Relaxed point defects in SbBiMg4Cu6O12 (P-31m)

Each is one defect in a periodic cell, named by the atoms that it adds and removes. Nearby atoms may have rearranged, and its site needn't be the most stable one. Unless it was free, the lattice is the bulk crystal's, which may come from another functional.

One interstitial O atom (Bi4Cu24Mg16O49Sb4, charge -2), loosely relaxed in r2SCAN+rVV10:
97
Lattice="10.7789 0 0 5.3894 9.3348 0 0 0 11.4805" pbc="T T T"
Sb 16.145 9.317 0.286
O 4.409 7.621 0.944
O 1.877 0.01 0.997
O 4.528 1.495 0.991
O 9.842 1.672 0.979
O 7.204 3.173 0.991
O 12.6 3.166 0.997
O 4.412 4.647 0.984
O 9.807 4.675 0.986
O 12.59 6.149 0.988
O 7.209 6.154 0.999
O 9.917 7.83 0.992
O 12.498 9.326 1.004
O 16.015 9.233 2.581
Cu 7.152 0.006 2.844
Cu 4.441 1.522 2.833
Cu 9.909 1.703 2.837
Cu 1.784 3.08 2.837
Cu 7.224 3.076 2.829
Cu 9.899 4.594 2.826
Cu 4.487 4.75 2.822
Cu 7.199 6.213 2.839
Cu 12.629 6.269 2.825
Cu 4.377 7.551 2.8
Cu 9.841 7.806 2.833
Cu 1.849 0.066 2.864
O 4.463 1.631 4.647
O 7.159 3.041 4.641
O 4.605 4.684 4.628
O 9.981 4.675 4.638
O 7.152 6.326 4.649
O 12.539 6.329 4.631
O 9.847 7.728 4.646
O 1.969 0.023 4.688
O 7.29 0.016 4.655
O 9.828 1.719 4.669
O 1.755 3.025 4.651
O 4.422 7.645 4.65
Bi 0.005 0.004 5.649
Bi 5.403 0.012 5.706
Mg 5.404 3.122 5.719
Bi 2.705 4.677 5.692
Bi 8.096 4.68 5.699
Mg 10.787 6.237 5.718
Mg 2.699 1.566 5.785
Mg 8.106 1.566 5.767
Mg 10.793 3.117 5.783
Mg 5.402 6.241 5.771
Mg 8.089 7.797 5.775
Mg 13.491 7.794 5.769
O 3.568 0.01 6.822
O 6.327 1.624 6.803
O 3.655 3.065 6.805
O 9.014 3.081 6.82
O 6.23 4.669 6.8
O 11.611 4.696 6.801
O 3.629 6.284 6.811
O 9.031 6.292 6.804
O 11.713 7.732 6.803
O 8.939 0.015 6.853
O 0.93 1.604 6.86
O 6.326 7.747 6.857
Cu 3.652 0.001 8.622
Cu 6.263 1.55 8.616
Cu 3.62 3.126 8.615
Cu 8.951 3.152 8.617
Cu 6.312 4.633 8.611
Cu 11.69 4.709 8.611
Cu 8.983 6.203 8.615
Cu 14.335 6.174 8.604
Cu 11.645 7.783 8.615
Cu 9.104 0.013 8.684
Cu 0.834 1.442 8.683
Cu 6.238 7.888 8.685
O 8.917 3.199 10.441
O 14.3 6.111 10.426
O 9.08 9.328 10.448
O 11.605 1.434 10.537
O 6.253 1.488 10.458
O 3.55 3.158 10.458
O 6.353 4.653 10.454
O 11.735 4.664 10.453
O 8.933 6.166 10.458
O 11.629 7.833 10.458
O 6.22 7.878 10.545
O 14.477 9.331 10.55
Mg 2.682 1.54 11.43
Mg 8.083 1.561 11.441
Mg 10.77 3.107 11.407
Mg 5.378 6.202 11.396
Mg 8.073 7.787 11.445
Mg 13.456 7.76 11.409
Mg 5.383 3.099 11.466
Sb 13.458 4.649 11.471
Sb 8.077 4.669 11.476
Mg 10.766 6.219 11.464
Sb 10.778 9.333 11.478

One interstitial Cu atom (Bi4Cu25Mg16O48Sb4, charge +1), loosely relaxed in r2SCAN+rVV10:
97
Lattice="10.7789 0 0 5.3894 9.3348 0 0 0 11.4805" pbc="T T T"
Mg 5.392 6.252 0.056
O 1.721 0.032 0.988
O 7.116 0.027 0.981
O 4.528 1.517 0.985
O 9.918 1.535 0.979
O 7.236 3.202 0.992
O 12.606 3.192 0.979
O 4.399 4.639 1.001
O 9.826 4.687 0.983
O 7.282 6.191 1.01
O 12.614 6.179 0.992
O 9.922 7.868 0.983
O 15.274 7.92 0.996
Cu 1.755 0.034 2.823
Cu 7.17 0.021 2.815
Cu 4.504 1.58 2.819
Cu 9.881 1.588 2.812
Cu 12.587 3.146 2.813
Cu 7.213 3.169 2.827
Cu 4.307 4.34 2.822
Cu 9.873 4.699 2.815
Cu 7.556 6.231 2.834
Cu 12.604 6.215 2.826
Cu 9.873 7.829 2.817
Cu 15.04 8.217 2.809
Cu 5.334 6.299 3.545
O 1.842 0.029 4.641
O 7.235 0.027 4.634
O 4.467 1.645 4.636
O 9.846 1.646 4.63
O 7.152 3.105 4.644
O 12.548 3.098 4.63
O 4.549 4.705 4.65
O 9.936 4.707 4.632
O 12.557 6.307 4.642
O 9.839 7.768 4.635
O 15.226 7.783 4.638
O 7.136 6.302 4.658
Bi 5.385 0.033 5.711
Bi 10.78 0.062 5.733
Mg 2.699 1.595 5.708
Mg 8.077 1.584 5.708
Mg 5.395 3.131 5.732
Mg 10.777 3.149 5.706
Bi 8.099 4.683 5.735
Bi 13.446 4.697 5.734
Mg 10.772 6.265 5.706
Mg 8.086 7.827 5.729
Mg 13.454 7.817 5.733
Mg 5.398 6.247 6.068
O 3.539 0.047 6.785
O 8.922 0.033 6.787
O 6.315 1.625 6.786
O 11.715 1.658 6.785
O 3.623 3.103 6.786
O 9.017 3.078 6.786
O 6.252 4.646 6.841
O 11.6 4.707 6.786
O 9.002 6.31 6.786
O 14.354 6.315 6.829
O 6.341 7.806 6.829
O 11.688 7.765 6.784
Cu 3.625 0.036 8.606
Cu 8.999 0.048 8.603
Cu 6.269 1.563 8.606
Cu 11.675 1.58 8.604
Cu 8.97 3.15 8.605
Cu 3.578 3.154 8.605
Cu 11.691 4.711 8.604
Cu 8.985 6.241 8.605
Cu 14.317 6.241 8.649
Cu 11.65 7.825 8.605
Cu 6.299 7.872 8.649
Cu 6.333 4.649 8.659
O 3.666 0.026 10.445
O 9.053 0.042 10.437
O 6.252 1.523 10.444
O 11.648 1.524 10.439
O 3.552 3.195 10.44
O 8.946 3.199 10.441
O 11.749 4.699 10.44
O 8.958 6.187 10.441
O 11.642 7.867 10.444
O 6.356 4.709 10.49
O 3.577 6.187 10.482
O 6.245 7.856 10.481
Sb 10.777 0.041 11.446
Mg 10.783 3.14 11.439
Sb 13.466 4.686 11.449
Mg 13.47 7.808 11.444
Sb 5.392 0.027 11.45
Mg 2.697 1.579 11.452
Mg 8.083 1.585 11.451
Mg 5.393 3.13 11.45
Sb 8.102 4.695 11.453
Mg 10.785 6.25 11.455
Mg 8.091 7.809 11.452

One interstitial Bi atom (Bi5Cu24Mg16O48Sb4, charge +1), loosely relaxed in r2SCAN+rVV10:
97
Lattice="10.7789 0 0 5.3894 9.3348 0 0 0 11.4805" pbc="T T T"
O 1.762 0 0.951
O 7.099 0 0.974
O 4.53 1.499 0.972
O 9.895 1.527 0.954
O 7.213 3.176 0.972
O 12.616 3.184 0.974
O 4.418 4.662 0.97
O 9.806 4.674 0.971
O 7.226 6.152 0.974
O 12.602 6.159 0.973
O 9.919 7.837 0.971
O 15.285 7.808 0.951
Cu 2.467 0.003 2.711
Cu 9.548 2.128 2.717
Cu 14.932 7.202 2.713
Cu 4.532 1.545 2.811
Cu 1.844 3.181 2.808
Cu 7.183 3.157 2.811
Cu 4.454 4.64 2.81
Cu 9.84 4.692 2.81
Cu 7.226 6.155 2.809
Cu 12.565 6.181 2.811
Cu 9.922 7.794 2.81
Cu 12.488 9.33 2.808
Bi 5.395 9.333 3.738
O 2.005 0.001 4.564
O 4.481 1.605 4.628
O 9.781 1.727 4.57
O 1.775 3.07 4.618
O 7.15 3.076 4.628
O 4.54 4.652 4.628
O 9.929 4.681 4.628
O 7.162 6.265 4.619
O 12.538 6.257 4.628
O 15.166 7.602 4.566
O 9.87 7.729 4.629
O 12.622 9.333 4.618
Mg 2.66 1.532 5.702
Mg 8.123 1.535 5.704
Mg 5.39 3.111 5.701
Mg 10.777 3.067 5.703
Bi 2.695 4.667 5.698
Bi 8.084 4.667 5.698
Mg 10.779 6.222 5.701
Mg 5.387 6.267 5.703
Mg 8.048 7.803 5.703
Mg 13.511 7.797 5.703
Bi 10.778 9.334 5.699
O 3.552 0.001 6.788
O 6.302 1.603 6.773
O 0.993 1.715 6.827
O 3.627 3.074 6.773
O 9.004 3.075 6.786
O 6.24 4.656 6.772
O 11.628 4.678 6.772
O 9.016 6.259 6.773
O 14.391 6.259 6.788
O 6.377 7.625 6.825
O 11.691 7.729 6.773
O 14.183 9.332 6.829
Bi 10.773 0.003 7.674
Cu 3.687 0.006 8.594
Cu 6.242 1.543 8.59
Cu 3.603 3.154 8.589
Cu 8.936 3.187 8.594
Cu 6.325 4.64 8.589
Cu 11.711 4.699 8.59
Cu 14.316 6.147 8.595
Cu 8.986 6.178 8.59
Cu 11.633 7.788 8.59
Cu 1.239 2.144 8.681
Cu 6.624 7.196 8.678
Cu 13.688 9.331 8.683
O 3.677 0.003 10.427
O 9.017 0.001 10.447
O 6.244 1.5 10.429
O 11.656 1.526 10.443
O 3.56 3.177 10.427
O 8.936 3.188 10.428
O 6.355 4.663 10.428
O 11.743 4.675 10.429
O 14.324 6.149 10.428
O 8.948 6.16 10.428
O 6.266 7.813 10.443
O 11.633 7.838 10.428
Sb 5.388 0.001 11.441
Sb 10.778 0.003 11.448
Mg 2.692 1.558 11.44
Mg 8.081 1.557 11.441
Mg 5.387 3.113 11.442
Mg 10.776 3.113 11.441
Sb 8.079 4.67 11.442
Sb 13.469 4.666 11.442
Mg 5.387 6.223 11.439
Mg 10.776 6.224 11.442
Mg 8.082 7.78 11.439
Mg 13.47 7.78 11.441

One interstitial Sb atom (Bi4Cu24Mg16O48Sb5, charge +1), loosely relaxed in r2SCAN+rVV10:
97
Lattice="10.7789 0 0 5.3894 9.3348 0 0 0 11.4805" pbc="T T T"
Sb 5.388 9.332 0.014
O 4.531 1.494 0.98
O 9.888 1.537 0.974
O 1.84 3.186 0.987
O 7.214 3.174 0.98
O 4.417 4.657 0.979
O 9.806 4.672 0.98
O 7.229 6.143 0.988
O 12.604 6.155 0.981
O 4.499 7.792 0.972
O 9.921 7.835 0.98
O 7.166 9.332 0.972
O 12.483 9.331 0.987
Cu 2.405 0.001 2.765
Cu 4.502 1.518 2.817
Cu 9.579 2.071 2.769
Cu 7.216 3.141 2.817
Cu 1.842 3.173 2.819
Cu 4.45 4.674 2.816
Cu 9.837 4.654 2.817
Cu 7.222 6.159 2.821
Cu 12.603 6.194 2.817
Cu 4.189 7.253 2.767
Cu 9.893 7.816 2.817
Cu 12.495 9.329 2.819
Sb 5.393 9.331 3.815
O 1.829 0 4.644
O 4.448 1.592 4.633
O 9.869 1.576 4.645
O 1.777 3.073 4.629
O 7.178 3.053 4.633
O 9.936 4.646 4.633
O 4.547 4.686 4.633
O 7.165 6.261 4.632
O 12.567 6.28 4.633
O 9.838 7.74 4.633
O 4.476 7.753 4.645
O 12.618 9.333 4.629
Mg 2.642 1.538 5.726
Mg 8.128 1.515 5.726
Mg 5.391 3.111 5.688
Mg 10.793 3.053 5.726
Bi 2.699 4.67 5.706
Bi 8.089 4.658 5.708
Mg 10.78 6.222 5.688
Mg 5.401 6.279 5.726
Mg 8.031 7.797 5.726
Mg 13.516 7.816 5.725
Bi 10.773 9.333 5.708
O 3.534 0.001 6.785
O 6.29 1.607 6.777
O 3.639 3.083 6.776
O 9.014 3.057 6.783
O 6.242 4.643 6.776
O 11.633 4.691 6.776
O 9.026 6.25 6.777
O 3.622 6.274 6.785
O 11.68 7.725 6.777
O 1.012 1.746 6.883
O 6.396 7.594 6.88
O 14.149 9.332 6.884
Bi 10.773 0.013 7.677
Cu 3.673 0.004 8.597
Cu 6.239 1.546 8.597
Cu 3.611 3.154 8.596
Cu 8.945 3.172 8.597
Cu 6.324 4.632 8.597
Cu 11.709 4.704 8.597
Cu 8.993 6.173 8.597
Cu 14.324 6.156 8.597
Cu 11.628 7.781 8.597
Cu 1.235 2.137 8.731
Cu 6.622 7.202 8.728
Cu 13.698 9.331 8.731
O 3.678 -0.001 10.431
O 6.246 1.497 10.437
O 3.56 3.173 10.435
O 8.936 3.185 10.431
O 6.354 4.66 10.436
O 11.744 4.672 10.437
O 14.324 6.146 10.431
O 8.949 6.158 10.436
O 11.636 7.834 10.436
O 11.654 1.52 10.48
O 6.266 7.811 10.479
O 14.409 9.333 10.481
Sb 8.08 4.666 11.446
Sb 13.47 4.664 11.446
Sb 10.777 9.332 11.445
Mg 2.694 1.552 11.456
Mg 8.083 1.556 11.457
Mg 5.387 3.109 11.451
Mg 10.774 3.11 11.458
Mg 5.385 6.22 11.456
Mg 10.776 6.221 11.451
Mg 8.084 7.778 11.457
Mg 13.472 7.774 11.457

O in place of one Cu atom (Bi4Cu23Mg16O49Sb4, charge -1), loosely relaxed in r2SCAN+rVV10:
96
Lattice="10.7789 0 0 5.3894 9.3348 0 0 0 11.4805" pbc="T T T"
Mg 2.719 1.511 0.004
Mg 10.82 3.078 0.041
Sb 2.73 4.641 -0.001
Mg 5.424 6.201 0
Mg 13.537 7.762 0.019
Sb 5.482 9.309 0.011
Mg 8.163 1.525 0.072
O 7.19 9.3 0.874
O 4.582 1.472 0.982
O 1.882 3.159 1.015
O 7.255 3.155 1.014
O 4.462 4.636 0.998
O 9.847 4.661 1.009
O 7.259 6.128 0.994
O 12.647 6.141 1.003
O 4.579 7.806 1.019
O 9.973 7.817 0.971
O 12.54 9.304 1.015
O 10.02 1.439 1.085
Cu 4.571 1.583 2.823
Cu 7.096 3.17 2.848
Cu 4.483 4.623 2.842
Cu 9.87 4.744 2.849
Cu 7.185 6.122 2.828
Cu 12.554 6.193 2.842
Cu 9.974 7.746 2.812
Cu 12.506 9.287 2.849
Cu 1.827 3.153 2.852
Cu 4.51 7.812 2.864
Cu 10.386 1.274 2.958
O 1.414 0.308 3.242
O 1.775 0.085 4.639
O 4.423 1.633 4.642
O 7.117 6.266 4.639
O 9.814 7.745 4.63
O 7.186 0.013 4.663
O 9.79 1.644 4.676
O 7.099 3.085 4.667
O 12.509 3.108 4.669
O 4.5 4.679 4.665
O 9.893 4.693 4.67
O 12.494 6.287 4.664
O 15.175 7.741 4.679
Bi 5.329 0.02 5.713
Mg 2.652 1.619 5.733
Mg 8.031 1.573 5.715
Mg 5.345 3.132 5.738
Mg 10.734 3.132 5.732
Bi 8.041 4.676 5.736
Bi 13.431 4.7 5.738
Mg 5.345 6.247 5.708
Mg 10.732 6.242 5.733
Mg 8.037 7.769 5.677
Mg 13.419 7.797 5.725
Bi 10.687 0.029 5.849
O 3.448 0.012 6.749
O 6.253 1.615 6.801
O 11.701 1.705 6.838
O 3.591 3.097 6.804
O 8.96 3.077 6.819
O 6.19 4.684 6.803
O 11.583 4.702 6.813
O 8.968 6.29 6.793
O 14.357 6.294 6.812
O 6.322 7.684 6.797
O 11.638 7.752 6.794
O 8.789 0.019 6.863
Cu 6.306 1.52 8.62
Cu 11.664 1.655 8.639
Cu 3.568 3.135 8.623
Cu 8.98 3.096 8.646
Cu 6.326 4.673 8.619
Cu 11.71 4.656 8.63
Cu 8.948 6.201 8.614
Cu 14.353 6.201 8.629
Cu 6.292 7.696 8.607
Cu 11.68 7.81 8.612
Cu 9.013 9.33 8.573
Cu 8.933 0.019 8.679
O 11.646 1.528 10.45
O 6.251 7.766 10.428
O 9.138 9.318 10.408
O 6.331 1.475 10.461
O 3.589 3.148 10.461
O 8.992 3.139 10.494
O 6.399 4.634 10.457
O 11.782 4.645 10.469
O 3.589 6.134 10.467
O 8.98 6.136 10.453
O 11.711 7.821 10.451
O 14.496 9.328 10.509
Mg 5.432 3.083 11.458
Sb 8.122 4.643 11.476
Mg 10.822 6.205 11.456
Mg 8.111 7.774 11.47
Sb 10.833 9.316 11.452

O in place of one Mg atom (Bi4Cu24Mg15O49Sb4, charge -2), loosely relaxed in r2SCAN+rVV10:
96
Lattice="10.7789 0 0 5.3894 9.3348 0 0 0 11.4805" pbc="T T T"
Sb 5.366 0 0.025
Mg 2.653 1.593 0.023
Mg 8.073 1.556 0.04
Mg 5.354 3.14 0.022
Sb 13.426 4.674 0.006
Mg 10.76 6.176 0.008
Mg 5.345 6.264 0.034
Mg 8.039 7.812 0.012
Mg 13.472 7.782 0.012
Sb 8.028 4.725 0.075
O 1.706 0.005 1.047
O 7.089 0.001 1.033
O 9.802 1.39 1.04
O 4.514 1.497 1.034
O 4.403 4.706 1.03
O 12.605 6.195 1.047
O 9.893 7.844 1.03
O 15.293 7.868 1.019
O 1.973 3.18 1.052
O 7.155 3.203 1.071
O 9.693 4.803 1.056
O 7.157 6.223 1.058
Cu 9.871 1.451 2.834
Cu 1.922 3.147 2.846
Cu 4.516 1.551 2.869
Cu 7.155 3.139 2.895
Cu 4.471 4.679 2.864
Cu 9.791 4.73 2.857
Cu 12.613 6.249 2.87
Cu 7.169 6.258 2.893
Cu 4.516 7.799 2.851
Cu 9.904 7.785 2.868
Cu 7.162 9.29 2.866
Cu 12.55 9.318 2.868
O 9.878 1.568 4.64
O 4.504 1.595 4.69
O 1.821 3.041 4.651
O 7.171 3.052 4.71
O 4.6 4.657 4.69
O 9.961 4.684 4.662
O 7.18 6.271 4.713
O 12.578 6.289 4.686
O 4.492 7.7 4.677
O 9.882 7.722 4.692
O 7.29 9.299 4.679
O 12.653 9.32 4.688
Mg 10.821 3.095 5.635
Mg 2.73 1.544 5.731
Mg 8.115 1.538 5.736
Bi 2.73 4.661 5.744
Mg 10.813 6.211 5.75
Bi 5.419 9.317 5.732
Mg 5.422 3.099 5.783
Bi 8.12 4.661 5.778
Mg 5.419 6.21 5.78
Mg 8.116 7.768 5.775
Mg 13.504 7.766 5.762
Bi 10.806 9.324 5.773
O 9.08 3.021 6.726
O 3.56 -0.001 6.837
O 0.959 1.599 6.76
O 6.352 1.585 6.848
O 3.652 3.041 6.82
O 11.645 4.629 6.786
O 3.653 6.269 6.84
O 9.057 6.277 6.845
O 6.344 7.725 6.839
O 11.735 7.714 6.839
O 14.347 9.32 6.806
O 6.257 4.659 6.863
Cu 9.705 3.071 8.414
Cu 1.004 1.432 8.575
Cu 3.591 3.148 8.635
Cu 11.721 4.714 8.605
Cu 14.395 9.29 8.625
Cu 3.588 0.031 8.662
Cu 6.226 1.481 8.665
Cu 6.259 4.726 8.685
Cu 3.585 6.188 8.663
Cu 8.958 6.224 8.66
Cu 6.267 7.811 8.664
Cu 11.671 7.8 8.661
O 9.906 2.918 10.183
O 8.438 3.186 10.342
O 1.065 1.255 10.367
O 11.858 4.915 10.391
O 3.659 0.003 10.498
O 6.21 1.494 10.501
O 3.568 3.196 10.462
O 6.297 4.72 10.524
O 3.576 6.184 10.499
O 8.892 6.188 10.485
O 6.213 7.821 10.498
O 11.621 7.859 10.494
O 14.407 9.325 10.453
Sb 10.764 0.067 11.463

O in place of one Mg atom (Bi4Cu24Mg15O49Sb4, charge -1, atomic moments summing to 1 μB), loosely relaxed in r2SCAN+rVV10:
96
Lattice="10.7789 0 0 5.3894 9.3348 0 0 0 11.4805" pbc="T T T"
Sb 5.364 0 0.028
Mg 8.067 1.546 0.045
Mg 2.655 1.591 0.026
Mg 5.356 3.135 0.023
Sb 13.432 4.67 0.012
Mg 10.759 6.179 0.008
Mg 5.344 6.26 0.035
Mg 8.041 7.814 0.012
Mg 13.469 7.78 0.012
Sb 8.03 4.734 0.082
O 1.705 0.007 1.044
O 9.798 1.386 1.044
O 4.516 1.497 1.036
O 1.969 3.179 1.049
O 4.408 4.699 1.028
O 12.599 6.186 1.043
O 9.889 7.844 1.03
O 15.29 7.861 1.019
O 12.476 9.329 1.034
O 7.175 3.198 1.056
O 9.698 4.798 1.051
O 7.155 6.226 1.056
Cu 9.872 1.447 2.84
Cu 1.92 3.155 2.844
Cu 4.517 1.548 2.87
Cu 7.17 3.144 2.888
Cu 4.468 4.673 2.862
Cu 9.78 4.728 2.856
Cu 12.615 6.233 2.868
Cu 7.17 6.257 2.892
Cu 4.513 7.799 2.851
Cu 9.896 7.791 2.867
Cu 7.157 9.296 2.865
Cu 12.55 9.316 2.869
O 9.876 1.572 4.65
O 4.501 1.6 4.693
O 1.819 3.058 4.654
O 7.181 3.058 4.71
O 4.591 4.658 4.689
O 9.946 4.682 4.664
O 7.178 6.271 4.714
O 12.576 6.273 4.689
O 4.484 7.701 4.678
O 9.876 7.728 4.692
O 7.277 9.31 4.681
O 12.653 9.325 4.69
Mg 10.815 3.1 5.63
Mg 2.725 1.549 5.728
Mg 8.116 1.545 5.749
Bi 2.726 4.66 5.733
Mg 10.804 6.216 5.743
Bi 5.416 9.314 5.721
Mg 5.421 3.101 5.779
Bi 8.113 4.663 5.771
Mg 5.416 6.213 5.776
Mg 8.111 7.773 5.773
Mg 13.495 7.767 5.76
Bi 10.807 9.325 5.764
O 3.558 0.005 6.833
O 0.95 1.602 6.768
O 6.346 1.587 6.848
O 9.09 3.038 6.768
O 3.639 3.056 6.82
O 11.637 4.634 6.782
O 3.638 6.255 6.837
O 9.048 6.268 6.842
O 6.334 7.734 6.84
O 11.726 7.715 6.838
O 14.349 9.321 6.808
O 6.259 4.661 6.86
Cu 9.764 3.045 8.46
Cu 0.99 1.405 8.576
Cu 3.599 3.138 8.637
Cu 11.755 4.719 8.596
Cu 14.405 9.281 8.625
Cu 3.605 0.033 8.657
Cu 6.218 1.487 8.664
Cu 6.271 4.734 8.682
Cu 3.586 6.195 8.663
Cu 8.949 6.223 8.655
Cu 6.266 7.806 8.664
Cu 11.663 7.805 8.658
O 9.938 2.93 10.228
O 8.474 3.184 10.321
O 1.056 1.259 10.365
O 11.859 4.917 10.376
O 14.412 9.328 10.448
O 3.659 0.005 10.491
O 6.214 1.494 10.498
O 3.565 3.195 10.458
O 6.31 4.713 10.518
O 3.573 6.18 10.495
O 8.893 6.183 10.477
O 6.212 7.823 10.494
O 11.619 7.859 10.489
Sb 10.762 0.058 11.476

O in place of one Bi atom (Bi3Cu24Mg16O49Sb4, charge -1, atomic moments summing to 3.7 μB), loosely relaxed in r2SCAN+rVV10:
96
Lattice="10.7789 0 0 5.3894 9.3348 0 0 0 11.4805" pbc="T T T"
Sb 0.016 0.003 -0.001
Sb 5.403 0.002 0.008
Mg 2.708 1.557 0.026
Mg 5.402 3.113 0.004
Mg 10.789 3.113 0.01
Sb 2.703 4.668 0.004
Sb 8.094 4.67 0.004
Mg 5.401 6.223 0.011
Mg 10.789 6.223 0.004
Mg 8.096 7.779 0.026
O 1.725 0.001 1.031
O 7.138 0.001 0.997
O 4.546 1.496 1.025
O 9.923 1.49 0.998
O 1.842 3.176 1.017
O 7.235 3.17 1.008
O 4.427 4.668 1.017
O 9.817 4.666 1.02
O 7.231 6.159 1.02
O 12.622 6.165 1.009
O 4.532 7.846 0.998
O 9.936 7.841 1.022
Cu 7.161 0 2.842
Cu 9.869 1.559 2.834
Cu 15.255 7.775 2.835
Cu 1.778 -0.001 2.879
Cu 4.514 1.535 2.873
Cu 1.824 3.157 2.859
Cu 7.191 3.157 2.856
Cu 4.446 4.66 2.869
Cu 9.839 4.67 2.872
Cu 7.212 6.182 2.862
Cu 12.576 6.176 2.856
Cu 9.903 7.802 2.871
O 1.971 -0.001 4.606
O 9.737 1.775 4.552
O 15.125 7.557 4.554
O 4.458 1.61 4.689
O 7.115 3.098 4.67
O 12.542 3.076 4.666
O 4.519 4.655 4.687
O 9.91 4.676 4.69
O 12.501 6.233 4.67
O 7.151 6.258 4.67
O 9.847 7.724 4.686
O 12.605 9.333 4.659
Mg 8.117 1.558 5.647
Mg 13.505 7.773 5.646
Mg 10.757 2.991 5.737
Mg 5.365 6.339 5.738
Bi 10.754 9.333 5.736
Mg 2.562 1.489 5.753
Mg 5.373 3.113 5.76
Bi 8.066 4.68 5.754
Bi 13.454 4.65 5.755
Mg 10.76 6.22 5.761
Mg 7.95 7.846 5.755
O 15.624 9.334 6.139
O 3.548 0.001 6.846
O 6.345 1.575 6.801
O 3.61 3.053 6.821
O 8.966 3.058 6.817
O 6.215 4.664 6.817
O 11.605 4.671 6.819
O 8.997 6.28 6.821
O 14.351 6.271 6.817
O 11.734 7.758 6.801
O 14.364 9.329 6.785
O 11.751 1.744 6.912
O 6.357 7.587 6.913
Cu 6.278 1.512 8.618
Cu 11.704 1.621 8.648
Cu 3.548 3.112 8.634
Cu 8.958 3.139 8.627
Cu 11.712 4.637 8.63
Cu 6.319 4.704 8.629
Cu 8.939 6.221 8.635
Cu 14.343 6.196 8.628
Cu 6.313 7.713 8.649
Cu 11.674 7.822 8.618
Cu 14.513 9.332 8.611
Cu 3.636 0.002 8.655
O 9.081 0 10.45
O 3.669 0.001 10.498
O 0.887 1.496 10.485
O 6.258 1.494 10.466
O 3.567 3.171 10.48
O 8.96 3.18 10.471
O 6.368 4.675 10.475
O 11.757 4.665 10.475
O 3.571 6.16 10.472
O 8.955 6.168 10.48
O 6.274 7.841 10.487
O 11.645 7.844 10.465
Mg 8.097 1.556 11.464
Mg 13.484 7.78 11.465

O in place of one Bi atom (Bi3Cu24Mg16O49Sb4, charge -2, atomic moments summing to 2.8 μB), loosely relaxed in r2SCAN+rVV10:
96
Lattice="10.7789 0 0 5.3894 9.3348 0 0 0 11.4805" pbc="T T T"
Sb 5.406 0.002 0.009
Mg 2.706 1.556 0.03
Mg 5.402 3.115 0.003
Mg 10.791 3.11 0.011
Sb 2.706 4.668 0.007
Sb 8.096 4.669 0.008
Mg 5.402 6.229 0.014
Mg 10.793 6.223 0.003
Mg 8.097 7.782 0.03
O 1.728 0.001 1.031
O 7.143 0.002 0.992
O 4.55 1.498 1.021
O 9.922 1.488 0.989
O 1.844 3.177 1.016
O 7.233 3.17 1.007
O 4.43 4.669 1.018
O 9.821 4.667 1.017
O 7.234 6.16 1.018
O 12.623 6.167 1.008
O 9.942 7.84 1.021
O 4.535 7.851 0.995
Cu 7.19 0.001 2.839
Cu 9.886 1.519 2.834
Cu 15.286 7.82 2.84
Cu 4.526 1.552 2.872
Cu 1.819 3.147 2.86
Cu 7.175 3.161 2.856
Cu 4.448 4.645 2.873
Cu 9.841 4.68 2.872
Cu 7.208 6.193 2.863
Cu 12.554 6.168 2.857
Cu 9.916 7.787 2.872
Cu 7.119 9.33 2.885
O 9.724 1.786 4.547
O 15.115 7.542 4.55
O 7.366 9.332 4.606
O 4.458 1.617 4.688
O 7.103 3.101 4.671
O 12.539 3.075 4.668
O 4.516 4.647 4.692
O 9.907 4.685 4.691
O 12.491 6.228 4.672
O 7.15 6.255 4.67
O 9.847 7.716 4.688
O 12.6 9.333 4.657
Mg 8.125 1.557 5.635
Mg 13.512 7.773 5.633
Mg 10.75 2.975 5.733
Mg 5.364 6.354 5.739
Bi 10.743 9.333 5.727
Mg 2.544 1.481 5.759
Mg 5.37 3.112 5.764
Bi 13.449 4.648 5.754
Bi 8.06 4.682 5.753
Mg 10.758 6.22 5.764
Mg 7.93 7.85 5.764
O 15.631 9.333 6.122
O 6.347 1.571 6.797
O 3.611 3.054 6.821
O 8.959 3.061 6.817
O 6.212 4.655 6.82
O 11.601 4.675 6.818
O 9 6.277 6.823
O 14.347 6.271 6.817
O 11.737 7.76 6.798
O 8.94 9.334 6.848
O 14.369 9.328 6.777
O 11.745 1.751 6.914
O 6.351 7.581 6.92
Cu 6.279 1.514 8.614
Cu 11.689 1.597 8.649
Cu 3.552 3.115 8.634
Cu 8.964 3.139 8.626
Cu 11.71 4.642 8.629
Cu 6.319 4.697 8.631
Cu 8.943 6.216 8.637
Cu 14.349 6.205 8.628
Cu 11.678 7.821 8.615
Cu 14.542 9.328 8.604
Cu 3.63 0.004 8.657
Cu 6.298 7.74 8.653
O 9.083 0.002 10.447
O 3.672 0.003 10.501
O 0.889 1.499 10.489
O 6.259 1.496 10.465
O 3.568 3.17 10.483
O 8.962 3.182 10.472
O 6.369 4.676 10.48
O 11.759 4.665 10.477
O 3.573 6.159 10.475
O 8.958 6.168 10.485
O 6.28 7.839 10.493
O 11.651 7.844 10.466
Sb 0.022 0.002 11.479
Mg 8.101 1.558 11.464
Mg 13.492 7.781 11.468
